Relaxed structures: Fm-3m ZrB12(100) on Pnma NdRhO3(100)

3 cells of ZrB12(100) on 2 of NdRhO3(100), with [011] along [001]; the film is strained by +2.3% and −0.9% in the plane and −0.2% along its normal. The learned potential PET-MAD placed the film on the substrate, for up to three pairs of terminations. DFT then relaxed up to 6 Å on each side of the interface, with the rest of the substrate held and the rest of the film rigid, and the same atoms of each slab alone.

The interface (B108Nd32O96Rh32Zr9), relaxed in r2SCAN+rVV10:
277
Lattice="5.3421 0 0 0 15.5375 0 0 0 48" pbc="T T F"
O 4.397 0.103 7.084
O 0.737 3.733 7.054
O 4.397 7.872 7.084
O 0.737 11.502 7.054
Nd 5.318 5.808 7.743
Nd 5.318 13.577 7.743
O 2.444 1.857 7.836
O 2.444 9.626 7.836
O 3.002 5.692 8.203
Rh 2.789 7.741 8.23
O 3.002 13.461 8.203
Rh 2.789 15.51 8.23
Nd 5.215 1.9 8.311
Rh 2.333 3.689 8.304
Nd 5.215 9.669 8.311
Rh 2.333 11.458 8.304
O 0.981 7.432 9.277
O 0.981 15.201 9.277
O 0.996 4.467 9.515
O 0.996 12.236 9.515
O 3.762 3.406 9.86
O 3.762 11.175 9.86
O 3.641 0.295 10.028
O 3.641 8.064 10.028
O 0.562 1.937 10.742
Nd 2.575 5.853 10.69
O 0.562 9.706 10.742
Nd 2.575 13.621 10.69
Rh 0.026 0.008 11.073
Rh 0.01 3.849 11.119
Rh 0.026 7.777 11.073
Rh 0.01 11.618 11.119
O 4.814 5.814 11.289
O 4.814 13.582 11.289
Nd 2.803 1.961 11.514
Nd 2.803 9.73 11.514
O 1.685 4.293 12.281
O 1.685 7.36 12.281
O 1.685 12.062 12.281
O 1.685 15.129 12.281
O 4.356 0.408 12.909
O 4.356 3.476 12.909
O 4.356 8.177 12.909
O 4.356 11.245 12.909
Nd 0.135 5.827 13.604
Nd 0.135 13.595 13.604
O 2.085 1.942 13.856
O 2.085 9.711 13.856
Rh 2.671 0 14.05
Rh 2.671 3.884 14.05
Rh 2.671 7.769 14.05
Rh 2.671 11.653 14.05
O 3.257 5.827 14.245
O 3.257 13.595 14.245
Nd 5.208 1.942 14.497
Nd 5.208 9.711 14.497
O 0.986 4.293 15.192
O 0.986 7.36 15.192
O 0.986 12.062 15.192
O 0.986 15.129 15.192
O 3.657 0.408 15.82
O 3.657 3.476 15.82
O 3.657 8.177 15.82
O 3.657 11.245 15.82
Nd 2.537 5.827 16.516
Nd 2.537 13.595 16.516
O 0.586 1.942 16.768
O 0.586 9.711 16.768
Rh 0 0 16.962
Rh 0 3.884 16.962
Rh 0 7.769 16.962
Rh 0 11.653 16.962
O 4.756 5.827 17.156
O 4.756 13.595 17.156
Nd 2.806 1.942 17.408
Nd 2.806 9.711 17.408
O 1.685 4.293 18.104
O 1.685 7.36 18.104
O 1.685 12.062 18.104
O 1.685 15.129 18.104
O 4.356 0.408 18.731
O 4.356 3.476 18.731
O 4.356 8.177 18.731
O 4.356 11.245 18.731
Nd 0.135 5.827 19.427
Nd 0.135 13.595 19.427
O 2.085 1.942 19.679
O 2.085 9.711 19.679
Rh 2.671 0 19.873
Rh 2.671 3.884 19.873
Rh 2.671 7.769 19.873
Rh 2.671 11.653 19.873
O 3.257 5.827 20.067
O 3.257 13.595 20.067
Nd 5.208 1.942 20.319
Nd 5.208 9.711 20.319
O 0.986 4.293 21.015
O 0.986 7.36 21.015
O 0.986 12.062 21.015
O 0.986 15.129 21.015
O 3.657 0.408 21.643
O 3.657 3.476 21.643
O 3.657 8.177 21.643
O 3.657 11.245 21.643
Nd 2.537 5.827 22.339
Nd 2.537 13.595 22.339
O 0.586 1.942 22.59
O 0.586 9.711 22.59
Rh 0 0 22.785
Rh 0 3.884 22.785
Rh 0 7.769 22.785
Rh 0 11.653 22.785
O 4.756 5.827 22.979
O 4.756 13.595 22.979
Nd 2.806 1.942 23.231
Nd 2.806 9.711 23.231
O 1.685 4.293 23.927
O 1.685 7.36 23.927
O 1.685 12.062 23.927
O 1.685 15.129 23.927
O 4.37 0.426 24.515
O 4.34 3.528 24.569
O 4.391 8.172 24.565
O 4.388 11.192 24.556
Nd 0.185 5.839 25.262
Nd 0.118 13.548 25.328
O 2.073 1.958 25.546
Rh 2.662 0 25.62
O 2.098 9.672 25.592
Rh 2.641 3.908 25.72
Rh 2.687 7.735 25.69
Rh 2.695 11.604 25.682
O 3.186 13.578 25.841
O 3.288 5.819 25.926
Nd 5.175 1.963 26.09
Nd 5.214 9.662 26.184
O 1.05 15.177 26.711
O 1.059 7.418 26.889
O 1.089 11.88 26.902
O 1.05 4.393 26.998
O 3.607 0.408 27.363
O 3.606 3.572 27.432
O 3.718 11.189 27.383
O 3.701 8.048 27.517
Nd 2.595 13.597 28.115
Nd 2.664 5.819 28.163
O 4.9 13.617 28.159
O 0.394 1.966 28.363
Rh 5.206 15.516 28.539
Nd 2.612 1.875 28.746
Nd 2.737 9.648 28.736
Rh 0.14 3.914 28.782
Rh 0.196 11.873 28.769
Rh 5.313 7.744 28.906
O 0.503 9.843 29.207
O 4.944 5.788 29.312
O 1.567 15.259 29.516
O 1.745 7.473 29.795
O 3.919 12.134 30.123
O 3.971 3.332 30.187
B 1.308 7.761 31.139
B 4.847 7.99 31.092
B 1.2 12.729 31.129
B 4.677 2.377 31.191
B 3.301 4.216 31.173
B 3.461 11.172 31.201
B 4.855 12.731 31.191
Zr 0.538 15.386 31.245
B 3.504 0.894 31.306
Zr 0.496 5.225 31.311
B 3.515 9.441 31.286
B 1.036 2.593 31.389
B 3.259 5.838 31.445
Zr 0.541 10.29 31.444
B 3.339 14.835 31.498
B 2.132 1.589 32.239
B 2.204 13.782 32.211
B 2.157 3.47 32.316
B 2.3 8.663 32.349
B 2.26 11.943 32.295
B 2.223 6.837 32.36
B 4.193 6.867 32.355
B 4.141 13.742 32.433
B 4.039 3.466 32.602
B 4.113 8.59 32.579
B 4.081 12.01 32.596
B 3.893 1.775 32.664
B 1.314 0.768 33.54
B 1.437 4.28 33.634
B 5.014 6.039 33.642
B 1.46 9.429 33.639
B 1.453 11.196 33.632
B 1.425 14.55 33.57
B 4.971 4.277 33.722
B 1.466 6.049 33.651
B 5.004 9.431 33.731
B 4.983 14.621 33.657
B 4.866 0.886 33.76
B 4.981 11.202 33.753
B 0.62 1.702 34.895
B 0.601 3.382 34.91
B 2.359 5.156 34.904
B 4.074 5.195 34.921
B 0.566 6.894 34.917
B 0.597 8.561 34.927
B 2.355 10.314 34.906
B 0.605 12.08 34.926
B 0.592 13.749 34.904
B 4.026 15.45 34.928
B 2.303 15.471 34.857
Zr 3.214 7.738 35.005
B 4.066 10.305 34.953
Zr 3.26 2.61 35.086
Zr 3.222 12.866 35.063
B 1.461 0.841 36.173
B 4.999 0.841 36.174
B 1.46 4.258 36.175
B 5 4.259 36.175
B 1.461 6.021 36.173
B 4.999 6.021 36.174
B 1.46 9.438 36.175
B 5 9.438 36.175
B 1.461 11.2 36.173
B 4.999 11.2 36.174
B 1.46 14.617 36.175
B 5 14.617 36.175
B 2.322 1.658 37.382
B 4.121 1.68 37.377
B 2.344 3.417 37.371
B 4.143 3.443 37.387
B 2.322 6.838 37.382
B 4.121 6.86 37.377
B 2.344 8.597 37.371
B 4.143 8.622 37.387
B 2.322 12.017 37.382
B 4.121 12.039 37.377
B 2.344 13.776 37.371
B 4.143 13.801 37.387
Zr 0.562 5.137 38.398
Zr 0.562 10.316 38.398
Zr 0.562 15.495 38.398
B 3.196 0.801 38.647
B 1.43 2.521 38.647
B 5.039 2.576 38.647
B 3.253 4.302 38.645
B 3.196 5.98 38.647
B 1.43 7.7 38.647
B 5.039 7.755 38.647
B 3.253 9.481 38.645
B 3.196 11.16 38.647
B 1.43 12.879 38.647
B 5.039 12.935 38.647
B 3.253 14.66 38.645
B 4.279 1.526 39.847
B 4.279 6.705 39.847
B 4.279 11.884 39.847
B 2.186 3.574 39.855
B 2.186 8.754 39.855
B 2.186 13.933 39.855
B 2.58 1.894 40.063
B 3.887 3.211 40.06
B 2.58 7.073 40.063
B 3.887 8.39 40.06
B 2.58 12.252 40.063
B 3.887 13.569 40.06
B 5.322 0.566 40.819
B 1.139 4.538 40.83
B 5.322 5.745 40.819
B 1.139 9.717 40.83
B 5.322 10.924 40.819
B 1.139 14.896 40.83
B 1.578 0.942 40.89
B 4.893 4.157 40.891
B 1.578 6.121 40.89
B 4.893 9.337 40.891
B 1.578 11.3 40.89
B 4.893 14.516 40.891
